Relaxed structures from a DFT study of the fcc Cu(111) / 7.5 C atoms per nm² / fcc Cu(111) junction

They can include metastable forms and reference structures, such as a clean host or a free molecule. Learned potentials proposed many of the starting structures, and made any amorphous part.

One of the parted halves (C5Cu59), relaxed in r2SCAN with the first 24 atoms held:
64
Lattice="8.7585 0 0 -4.3793 7.5851 0 0 0 32" pbc="T T F"
Cu 0.627 1.188 23.146
Cu 5.006 1.188 23.146
Cu 2.816 2.452 23.146
Cu 7.195 2.452 23.146
Cu 0.627 3.717 23.146
Cu 5.006 3.717 23.146
Cu -1.563 4.981 23.146
Cu 2.816 4.981 23.146
Cu 0.627 6.245 23.146
Cu 5.006 6.245 23.146
Cu -1.563 7.509 23.146
Cu 2.816 7.509 23.146
Cu 2.086 1.188 25.211
Cu 6.466 1.188 25.211
Cu -0.103 2.452 25.211
Cu 4.276 2.452 25.211
Cu 2.086 3.717 25.211
Cu 6.466 3.717 25.211
Cu -0.103 4.981 25.211
Cu 4.276 4.981 25.211
Cu -2.293 6.245 25.211
Cu 2.086 6.245 25.211
Cu -0.103 7.509 25.211
Cu 4.276 7.509 25.211
C 3.606 2.42 15.28
C 3.064 4.912 15.534
C 3.483 1.161 15.554
C 3.726 3.743 15.564
C 2.506 5.998 15.906
Cu -1.552 7.441 16.789
Cu 5.045 1.163 16.917
Cu 0.759 6.175 16.863
Cu 4.948 6.241 16.933
Cu 2.838 7.567 16.919
Cu 0.626 1.176 17.046
Cu 7.243 2.458 17.035
Cu 5.122 3.753 17
Cu -1.515 4.994 17.005
Cu 2.74 2.46 17.147
Cu 0.588 3.709 17.06
Cu -2.312 6.272 18.939
Cu 6.459 1.18 18.995
Cu 4.309 2.454 19.049
Cu 6.478 3.728 19.047
Cu -0.077 5.023 19.02
Cu 4.276 4.968 19.039
Cu 2.105 6.237 19.025
Cu -0.094 7.496 18.955
Cu 4.264 7.49 19.029
Cu 2.11 1.173 19.065
Cu -0.067 2.456 19.064
Cu 2.106 3.734 19.075
Cu 3.564 1.18 21.092
Cu 7.927 1.187 21.077
Cu 1.363 2.446 21.121
Cu 5.755 2.451 21.101
Cu -0.822 3.725 21.08
Cu 3.563 3.712 21.11
Cu 1.357 4.986 21.094
Cu 5.754 4.994 21.082
Cu 3.548 6.24 21.086
Cu -0.844 6.254 21.063
Cu -3.02 7.506 21.084
Cu 1.354 7.513 21.078

One of the parted halves (C5Cu58), relaxed in r2SCAN with the first 24 atoms held:
63
Lattice="8.7585 0 0 -4.3793 7.5851 0 0 0 32" pbc="T T F"
Cu 0.627 1.188 23.146
Cu 5.006 1.188 23.146
Cu 2.816 2.452 23.146
Cu 7.195 2.452 23.146
Cu 0.627 3.717 23.146
Cu 5.006 3.717 23.146
Cu -1.563 4.981 23.146
Cu 2.816 4.981 23.146
Cu 0.627 6.245 23.146
Cu 5.006 6.245 23.146
Cu -1.563 7.509 23.146
Cu 2.816 7.509 23.146
Cu 2.086 1.188 25.211
Cu 6.466 1.188 25.211
Cu -0.103 2.452 25.211
Cu 4.276 2.452 25.211
Cu 2.086 3.717 25.211
Cu 6.466 3.717 25.211
Cu -0.103 4.981 25.211
Cu 4.276 4.981 25.211
Cu -2.293 6.245 25.211
Cu 2.086 6.245 25.211
Cu -0.103 7.509 25.211
Cu 4.276 7.509 25.211
C 3.653 3.718 15.695
C 3.136 4.943 15.75
C 3.14 2.491 15.751
C 2.632 1.353 16.053
C 2.626 6.08 16.051
Cu 7.154 0.126 16.94
Cu 0.775 1.226 16.91
Cu 0.774 6.209 16.91
Cu -1.606 7.306 16.94
Cu 4.798 1.228 16.956
Cu 7.253 2.478 17.041
Cu 5.141 3.716 17.011
Cu -1.506 4.955 17.042
Cu 4.799 6.204 16.957
Cu 0.607 3.718 17.052
Cu 2.132 1.202 19.03
Cu 6.417 1.202 18.997
Cu -0.056 2.438 19.028
Cu -0.056 4.996 19.029
Cu -2.341 6.231 18.998
Cu 2.132 6.231 19.03
Cu -0.099 7.478 18.99
Cu 4.281 7.54 18.99
Cu 4.278 2.466 19.069
Cu 2.115 3.717 19.063
Cu 6.467 3.716 19.072
Cu 4.278 4.967 19.069
Cu 3.56 1.177 21.087
Cu 7.92 1.192 21.068
Cu 1.362 2.444 21.099
Cu 5.753 2.446 21.111
Cu -0.822 3.717 21.078
Cu 3.557 3.717 21.109
Cu 1.362 4.99 21.099
Cu 5.753 4.987 21.111
Cu -0.838 6.241 21.069
Cu 3.56 6.257 21.087
Cu -3.018 7.511 21.076
Cu 1.361 7.507 21.076

One of the parted halves (C5Cu70), relaxed in r2SCAN with the first 24 atoms held:
75
Lattice="8.7585 0 0 -4.3793 7.5851 0 0 0 32" pbc="T T F"
Cu 2.92 0 6.5
Cu 7.299 0 6.5
Cu 0.73 1.264 6.5
Cu 5.109 1.264 6.5
Cu -1.46 2.528 6.5
Cu 2.92 2.528 6.5
Cu 0.73 3.793 6.5
Cu 5.109 3.793 6.5
Cu -1.46 5.057 6.5
Cu 2.92 5.057 6.5
Cu -3.649 6.321 6.5
Cu 0.73 6.321 6.5
Cu 1.46 0 8.564
Cu 5.839 0 8.564
Cu -0.73 1.264 8.564
Cu 3.649 1.264 8.564
Cu 1.46 2.528 8.564
Cu 5.839 2.528 8.564
Cu -0.73 3.793 8.564
Cu 3.649 3.793 8.564
Cu -2.92 5.057 8.564
Cu 1.46 5.057 8.564
Cu -0.73 6.321 8.564
Cu 3.649 6.321 8.564
Cu 4.377 0.002 10.628
Cu 2.192 1.262 10.623
Cu 6.569 1.262 10.621
Cu -0.001 2.527 10.616
Cu 4.385 2.533 10.624
Cu -2.185 3.793 10.621
Cu 2.198 3.793 10.619
Cu -0.001 5.058 10.616
Cu 4.385 5.052 10.624
Cu -2.189 6.323 10.621
Cu 2.192 6.323 10.623
Cu 4.377 7.584 10.628
Cu 7.296 0.009 12.701
Cu 0.737 1.258 12.687
Cu 5.116 1.271 12.685
Cu -1.45 2.52 12.687
Cu 2.934 2.526 12.678
Cu 0.741 3.793 12.655
Cu 5.134 3.793 12.697
Cu -1.451 5.066 12.687
Cu 2.934 5.06 12.678
Cu -3.643 6.315 12.685
Cu 0.737 6.328 12.686
Cu -1.462 7.577 12.701
Cu 3.612 1.261 14.731
Cu 1.485 2.535 14.716
Cu -0.713 3.793 14.689
Cu 3.654 3.793 14.735
Cu 1.485 5.051 14.716
Cu 3.612 6.325 14.731
Cu 5.818 0.037 14.768
Cu -0.686 1.266 14.776
Cu 5.817 2.525 14.787
Cu 5.817 5.062 14.787
Cu -0.686 6.32 14.775
Cu -2.94 7.549 14.768
Cu -1.423 2.562 16.748
Cu 0.683 3.793 16.691
Cu -1.423 5.025 16.748
Cu 7.277 0.213 16.826
Cu 4.914 1.283 16.83
Cu 4.914 6.304 16.83
Cu -1.481 7.374 16.826
Cu 0.895 1.315 16.854
Cu 5.231 3.793 16.855
Cu 0.894 6.272 16.855
C 2.745 1.426 17.697
C 2.741 6.162 17.699
C 3.217 2.569 18.036
C 3.216 5.02 18.038
C 3.719 3.795 18.142

One of the parted halves (Cu48), relaxed in r2SCAN with the first 24 atoms held:
48
Lattice="8.7585 0 0 -4.3793 7.5851 0 0 0 32" pbc="T T F"
Cu 0.627 1.188 23.146
Cu 5.006 1.188 23.146
Cu 2.816 2.452 23.146
Cu 7.195 2.452 23.146
Cu 0.627 3.717 23.146
Cu 5.006 3.717 23.146
Cu -1.563 4.981 23.146
Cu 2.816 4.981 23.146
Cu 0.627 6.245 23.146
Cu 5.006 6.245 23.146
Cu -1.563 7.509 23.146
Cu 2.816 7.509 23.146
Cu 2.086 1.188 25.211
Cu 6.466 1.188 25.211
Cu -0.103 2.452 25.211
Cu 4.276 2.452 25.211
Cu 2.086 3.717 25.211
Cu 6.466 3.717 25.211
Cu -0.103 4.981 25.211
Cu 4.276 4.981 25.211
Cu -2.293 6.245 25.211
Cu 2.086 6.245 25.211
Cu -0.103 7.509 25.211
Cu 4.276 7.509 25.211
Cu 2.1 1.189 19.061
Cu 6.48 1.19 19.062
Cu -0.089 2.454 19.062
Cu 4.291 2.454 19.061
Cu 2.101 3.718 19.06
Cu 6.479 3.718 19.061
Cu -0.089 4.982 19.061
Cu 4.29 4.982 19.062
Cu -2.281 6.246 19.061
Cu 2.1 6.246 19.062
Cu -0.088 7.51 19.062
Cu 4.29 7.511 19.062
Cu 3.555 1.189 21.097
Cu 7.934 1.19 21.098
Cu 1.365 2.454 21.098
Cu 5.744 2.454 21.097
Cu -0.826 3.718 21.097
Cu 3.554 3.717 21.097
Cu 1.365 4.982 21.097
Cu 5.743 4.982 21.098
Cu -0.825 6.245 21.097
Cu 3.553 6.246 21.097
Cu -3.014 7.511 21.097
Cu 1.365 7.51 21.098

One of the parted halves (Cu59), relaxed in r2SCAN with the first 24 atoms held:
59
Lattice="8.7585 0 0 -4.3793 7.5851 0 0 0 32" pbc="T T F"
Cu 2.92 0 6.5
Cu 7.299 0 6.5
Cu 0.73 1.264 6.5
Cu 5.109 1.264 6.5
Cu -1.46 2.528 6.5
Cu 2.92 2.528 6.5
Cu 0.73 3.793 6.5
Cu 5.109 3.793 6.5
Cu -1.46 5.057 6.5
Cu 2.92 5.057 6.5
Cu -3.649 6.321 6.5
Cu 0.73 6.321 6.5
Cu 1.46 0 8.564
Cu 5.839 0 8.564
Cu -0.73 1.264 8.564
Cu 3.649 1.264 8.564
Cu 1.46 2.528 8.564
Cu 5.839 2.528 8.564
Cu -0.73 3.793 8.564
Cu 3.649 3.793 8.564
Cu -2.92 5.057 8.564
Cu 1.46 5.057 8.564
Cu -0.73 6.321 8.564
Cu 3.649 6.321 8.564
Cu 0.007 0 10.627
Cu 4.377 0.001 10.62
Cu 2.192 1.263 10.628
Cu 6.571 1.261 10.618
Cu 0.007 2.521 10.621
Cu 4.383 2.532 10.618
Cu -2.183 3.793 10.618
Cu 2.196 3.793 10.618
Cu 0.004 5.055 10.618
Cu 4.387 5.065 10.621
Cu -2.187 6.323 10.628
Cu 2.192 6.325 10.618
Cu 2.903 0 12.71
Cu 7.315 0.001 12.676
Cu 0.747 1.244 12.714
Cu 5.112 1.262 12.667
Cu -1.452 2.528 12.666
Cu 2.919 2.52 12.675
Cu 0.732 3.791 12.665
Cu 5.112 3.796 12.666
Cu -1.461 5.066 12.675
Cu 2.927 5.059 12.666
Cu -3.632 6.343 12.715
Cu 0.733 6.324 12.666
Cu 5.834 0 14.716
Cu 3.665 1.276 14.687
Cu 8.008 1.274 14.688
Cu 5.837 2.528 14.722
Cu 1.458 2.552 14.688
Cu -0.731 3.791 14.717
Cu 3.648 3.796 14.715
Cu 5.838 5.034 14.69
Cu 1.456 5.058 14.721
Cu -0.715 6.31 14.688
Cu 3.628 6.312 14.689

One of the parted halves (C5Cu59), relaxed in r2SCAN with the first 24 atoms held:
64
Lattice="8.7585 0 0 -4.3793 7.5851 0 0 0 32" pbc="T T F"
Cu 0.627 1.188 23.146
Cu 5.006 1.188 23.146
Cu 2.816 2.452 23.146
Cu 7.195 2.452 23.146
Cu 0.627 3.717 23.146
Cu 5.006 3.717 23.146
Cu -1.563 4.981 23.146
Cu 2.816 4.981 23.146
Cu 0.627 6.245 23.146
Cu 5.006 6.245 23.146
Cu -1.563 7.509 23.146
Cu 2.816 7.509 23.146
Cu 2.086 1.188 25.211
Cu 6.466 1.188 25.211
Cu -0.103 2.452 25.211
Cu 4.276 2.452 25.211
Cu 2.086 3.717 25.211
Cu 6.466 3.717 25.211
Cu -0.103 4.981 25.211
Cu 4.276 4.981 25.211
Cu -2.293 6.245 25.211
Cu 2.086 6.245 25.211
Cu -0.103 7.509 25.211
Cu 4.276 7.509 25.211
Cu -3.668 7.572 15.136
C 1.935 1.396 15.546
C 2.565 2.524 15.511
C 3.556 4.898 15.493
C 3.841 6.17 15.484
C 3.331 3.602 15.651
Cu 2.884 7.44 16.802
Cu 2.791 0.02 16.887
Cu 4.956 3.642 16.934
Cu 5.097 1.146 16.994
Cu 7.189 2.474 17.018
Cu 0.609 3.773 17.034
Cu -1.532 4.993 17.027
Cu 0.584 6.28 17.014
Cu 0.627 1.331 17.102
Cu 5.058 6.159 17.109
Cu 6.505 1.147 18.982
Cu 4.278 2.441 19.012
Cu 2.12 3.707 19.021
Cu 6.429 3.733 19.008
Cu -0.057 4.989 19.041
Cu 2.132 6.216 18.966
Cu -2.271 6.272 19.046
Cu -0.113 7.526 19.001
Cu 4.284 7.511 19.04
Cu 2.108 1.203 19.064
Cu -0.097 2.474 19.084
Cu 4.272 4.956 19.072
Cu 3.563 1.184 21.089
Cu 7.922 1.19 21.099
Cu 5.754 2.441 21.068
Cu 1.363 2.457 21.107
Cu -0.843 3.732 21.086
Cu 3.556 3.705 21.094
Cu 1.37 4.986 21.087
Cu 5.748 4.983 21.104
Cu -0.821 6.247 21.083
Cu 3.55 6.245 21.091
Cu -3.023 7.512 21.11
Cu 1.364 7.502 21.061
